Relaxed structures: PbSn0.75Ti0.25O3/CaHfO3 on PbSn0.75Ti0.25O3(001)

Each layer is strained to the substrate's lattice, and an alloy is one ordered cell. In a superlattice, the layers' middles were held while the interfaces relaxed.

Bulk CaHfO3, strained in its (001) plane, started from a⁻a⁻c⁺ tilts (CaHfO3), relaxed in r2SCAN:
{"group": "Pnma", "cell": {"a": 5.71, "b": 7.921, "c": 5.71}, "sites": [["Ca", "4c", 0.0441, 0.75, 0.4899], ["Hf", "4a", 0, 0, 0], ["O", "4c", 0.0374, 0.25, 0.1036], ["O", "8d", 0.2033, 0.054, 0.7032]]}

Bulk CaHfO3, strained in its (001) plane, started from a⁻a⁻c⁻ tilts (CaHfO3), relaxed in r2SCAN:
{"group": "Imma", "cell": {"a": 5.71, "b": 7.947, "c": 5.71}, "sites": [["Ca", "4e", 0, 0.25, 0.523], ["Hf", "4a", 0, 0, 0], ["O", "4e", 0, 0.25, 0.1128], ["O", "8g", 0.25, 0.0622, 0.75]]}

A superlattice of the two layers (11 Ca, 11 Hf, 72 O, 13 Pb, 10 Sn and 3 Ti atoms), relaxed in r2SCAN:
120
Lattice="5.71 0 0 0 5.71 0 0.063 -0.1306 48.0883" pbc="T T T"
Sn 2.842 2.851 0.027
Hf 0.001 5.705 0.037
O 4.058 1.254 0.408
O 4.476 4.099 0.392
O 0.549 0.217 1.995
Ca 5.665 2.618 1.958
O 2.292 3.067 1.996
Ca 2.879 5.469 1.956
O 3.991 1.139 3.547
O 4.568 3.997 3.546
Hf 5.693 0.003 3.977
Hf 2.863 2.856 3.969
O 1.158 1.691 4.391
O 1.69 4.546 4.384
Ca 2.79 0.254 5.936
O 3.451 2.64 5.945
Ca 0.06 3.108 5.938
O 5.11 5.494 5.948
O 1.16 1.694 7.494
O 1.695 4.549 7.494
Hf 5.71 0 7.921
Hf 2.855 2.855 7.921
O 4.015 1.161 8.348
O 4.55 4.016 8.348
O 0.592 0.214 9.901
Ca 5.652 2.603 9.901
O 2.263 3.069 9.901
Ca 2.913 5.458 9.901
O 4.015 1.161 11.454
O 4.55 4.016 11.454
Hf 5.71 0 11.881
Hf 2.855 2.855 11.881
O 1.16 1.694 12.309
O 1.695 4.549 12.309
Ca 2.797 0.252 13.862
O 3.447 2.641 13.862
Ca 0.058 3.107 13.862
O 5.118 5.496 13.862
O 1.16 1.69 15.399
O 1.692 4.547 15.422
Hf 5.704 0.006 15.835
Hf 2.854 2.848 15.837
O 4.005 1.151 16.26
O 4.548 4.015 16.275
O 0.585 0.232 17.813
O 2.266 3.045 17.812
Ca 2.9 5.433 17.817
Ca 5.648 2.627 17.85
O 4.01 1.186 19.358
O 4.496 4.06 19.393
Hf 5.702 0.012 19.769
Hf 2.822 2.822 19.791
O 1.668 4.548 20.081
O 1.069 1.771 20.177
Pb 2.804 0.058 21.827
O 3.357 2.842 21.814
O 5.329 5.506 21.811
Ca 5.737 3.08 21.869
O 1.195 1.64 23.472
O 1.581 4.406 23.485
Sn 5.704 0.003 23.807
Sn 2.86 2.84 23.813
O 4.078 1.198 24.115
O 4.518 4.027 24.086
O 0.34 5.607 25.829
O 2.624 2.716 25.893
Pb 5.622 2.892 25.876
Pb 2.897 0.115 25.962
O 4.239 1.335 27.721
O 4.321 4.127 27.651
Sn 5.74 -0.039 27.847
Ti 2.804 2.864 27.843
O 1.489 4.181 28
O 1.494 1.386 28.058
O 3.12 2.797 29.833
Pb 5.623 2.901 29.808
Pb 2.895 0.121 29.859
O 5.476 5.469 29.872
O 1.191 1.637 31.665
Sn 5.734 -0.05 31.9
O 4.02 1.091 31.907
Sn 2.879 2.805 31.9
O 1.738 4.518 31.894
O 4.568 3.973 32.135
Pb 2.852 -0.016 33.941
O 0.257 0.152 33.926
O 2.705 2.613 33.969
Pb 0.065 2.764 34.016
O 4.236 4.224 35.726
Sn 5.744 -0.07 35.947
O 4.351 1.457 35.938
Ti 2.889 2.785 35.947
O 1.427 4.112 35.956
O 1.542 1.346 36.168
Pb 5.713 2.806 37.879
O 3.073 2.957 37.925
O 5.521 5.417 37.969
Pb 2.926 5.585 37.953
O 1.185 1.623 39.807
O 1.743 4.477 39.922
Sn 5.75 -0.09 39.996
O 4.054 1.075 40.002
Sn 2.902 2.752 39.987
O 4.556 3.965 40.24
O 0.298 0.086 42.024
Pb 2.889 5.386 42.042
Pb 0.162 2.651 42.063
O 2.645 2.829 42.058
O 4.282 4.186 43.85
O 4.278 1.395 43.888
Sn 5.744 -0.1 44.047
Ti 2.974 2.7 44.061
O 1.442 1.473 44.228
O 1.553 4.261 44.19
Pb 0.163 2.653 45.99
O 3.145 2.867 46.017
Pb 2.876 5.418 45.956
O 5.494 0.004 46.06
O 1.207 1.622 47.847
O 1.762 4.448 47.854
